Relaxed surfaces of BeSiN2 (I-42d)

Miller indices refer to the conventional cell with roughly a = 4.1 Å, c = 8.1 Å. A slab's termination, or an adsorbate's site, needn't be the most stable one. Unless it was free, the lattice is the bulk crystal's, which may come from another functional.

A (110) slab (8 Be, 16 N and 8 Si atoms), relaxed in r2SCAN+rVV10:
32
Lattice="4.9617 0 0 -1.6637 4.6745 0 0 0 23.762" pbc="T T F"
N 1.678 4.024 6.831
N 0.046 1.715 6.917
Si 4.777 0.071 7.084
Be 1.521 2.45 7.068
Be 0.827 4.669 8.21
N 2.502 1.751 8.309
Si -0.822 2.334 8.27
N -0.794 4.066 8.254
N 0.013 1.768 9.719
Si 1.666 2.327 9.741
Be 0.012 0.006 9.765
N 1.664 4.067 9.753
N 2.488 1.73 11.151
Be -0.814 2.33 11.162
N -0.806 4.097 11.178
Si 0.841 4.665 11.159
N 0.007 1.73 12.611
Be 1.667 2.33 12.6
N 1.675 4.097 12.584
Si -1.64 4.665 12.603
Be 2.493 0.006 13.997
N 2.494 1.768 14.043
Si -0.815 2.327 14.021
N -0.817 4.067 14.009
N 0.021 1.751 15.453
Si 1.659 2.334 15.492
N 1.687 4.066 15.508
Be -1.654 4.669 15.552
Si 2.296 0.071 16.678
Be 4.002 2.45 16.694
N 2.527 1.715 16.845
N -0.803 4.024 16.931

A (102) slab (16 Be, 32 N and 16 Si atoms), relaxed in r2SCAN+rVV10:
64
Lattice="4.0452 0 0 0 11.4544 0 0 0 23.7732" pbc="T T F"
N 3.068 1.397 6.825
N 3.139 4.28 6.793
N 3.109 7.165 6.916
N 3.095 10.017 6.91
Be 3.843 11.43 7.039
Si 3.859 2.783 7.057
Si 3.885 5.72 7.109
Be 3.889 8.663 7.091
Be 2.028 1.396 8.218
Si 2.055 10.044 8.208
N 1.025 2.879 8.29
Be 2.01 4.279 8.313
N 1.088 5.731 8.253
Si 2.042 7.206 8.279
N 1.049 8.598 8.295
N 1.027 11.452 8.311
N 3.08 1.435 9.747
N 3.059 4.282 9.742
N 3.023 7.161 9.734
Be 0.005 8.626 9.744
N 3.027 10.046 9.736
Si 0.017 11.441 9.73
Si 0.025 2.849 9.758
Be 4.043 5.74 9.794
Be 2.041 10.036 11.148
N 1.01 0.008 11.175
Be 2.048 1.431 11.159
N 1.042 2.889 11.155
Si 2.046 4.306 11.176
N 1.051 5.736 11.156
Si 2.034 7.176 11.169
N 1.021 8.586 11.188
Si 0.023 0.012 12.597
N 3.064 1.429 12.618
Be 0.026 2.886 12.614
N 3.033 4.31 12.599
Be 0.018 5.736 12.625
N 3.043 7.186 12.585
Si 0.012 8.597 12.605
N 3.073 10.037 12.617
N 1.036 0.036 14.031
Si 2.048 1.469 14.015
N 1.057 2.883 14.026
Si 2.04 4.331 14.043
N 1.004 5.726 14.038
Be 2.028 7.146 14.03
N 1.001 8.611 14.039
Be 2.02 10.032 13.979
Be 4.032 0.039 15.46
N 3.048 1.439 15.483
N 3.049 4.32 15.462
N 3.072 7.174 15.478
Si 0.019 8.566 15.494
N 3.111 10.041 15.52
Be 0.005 2.922 15.556
Si 0.032 5.728 15.565
Si 1.837 1.535 16.716
Be 1.821 4.342 16.735
Be 1.866 7.109 16.683
Si 1.863 10.052 16.664
N 1.045 2.921 16.948
N 1.073 5.756 16.863
N 1.087 8.607 16.857
N 1.117 0.037 16.98

A (112) slab (10 Be, 20 N and 10 Si atoms), relaxed in r2SCAN+rVV10 with the first 16 atoms held:
40
Lattice="4.9617 0 0 0 5.7208 0 0 0 25.4062" pbc="T T F"
N 0.844 1.445 11.535
N 3.325 5.706 11.535
N 3.308 2.876 11.559
N 0.827 4.275 11.559
Be 1.664 0 12.131
Be 4.145 1.43 12.131
Si 1.664 2.86 12.131
Si 4.145 4.291 12.131
N 1.659 0.015 13.897
N 4.139 1.415 13.897
N 1.676 2.845 13.872
N 4.157 4.306 13.872
Si 0.015 0 14.469
Si 2.496 1.43 14.469
Be 0.015 2.86 14.469
Be 2.496 4.291 14.469
N 1.687 0.002 6.943
N 1.731 2.849 6.943
N 4.175 4.305 6.911
Si 2.53 4.343 7.367
Be 2.148 1.385 7.535
Si 0.215 3.156 7.51
Be 0.221 5.505 7.489
N 4.944 0.033 9.208
N 2.477 1.42 9.239
N 4.952 2.814 9.178
N 2.508 4.292 9.205
Si 0.833 1.424 9.8
Be 3.291 2.874 9.776
Be 0.882 4.315 9.81
Si 3.298 5.705 9.786
N 2.501 4.377 16.096
N 2.51 1.396 16.173
N 4.796 2.874 16.308
N 0.055 5.675 16.365
Be 3.351 5.716 16.475
Si 3.093 2.908 16.839
Be 0.922 1.649 16.883
Si 0.932 4.133 16.871
N 1.736 2.975 17.965
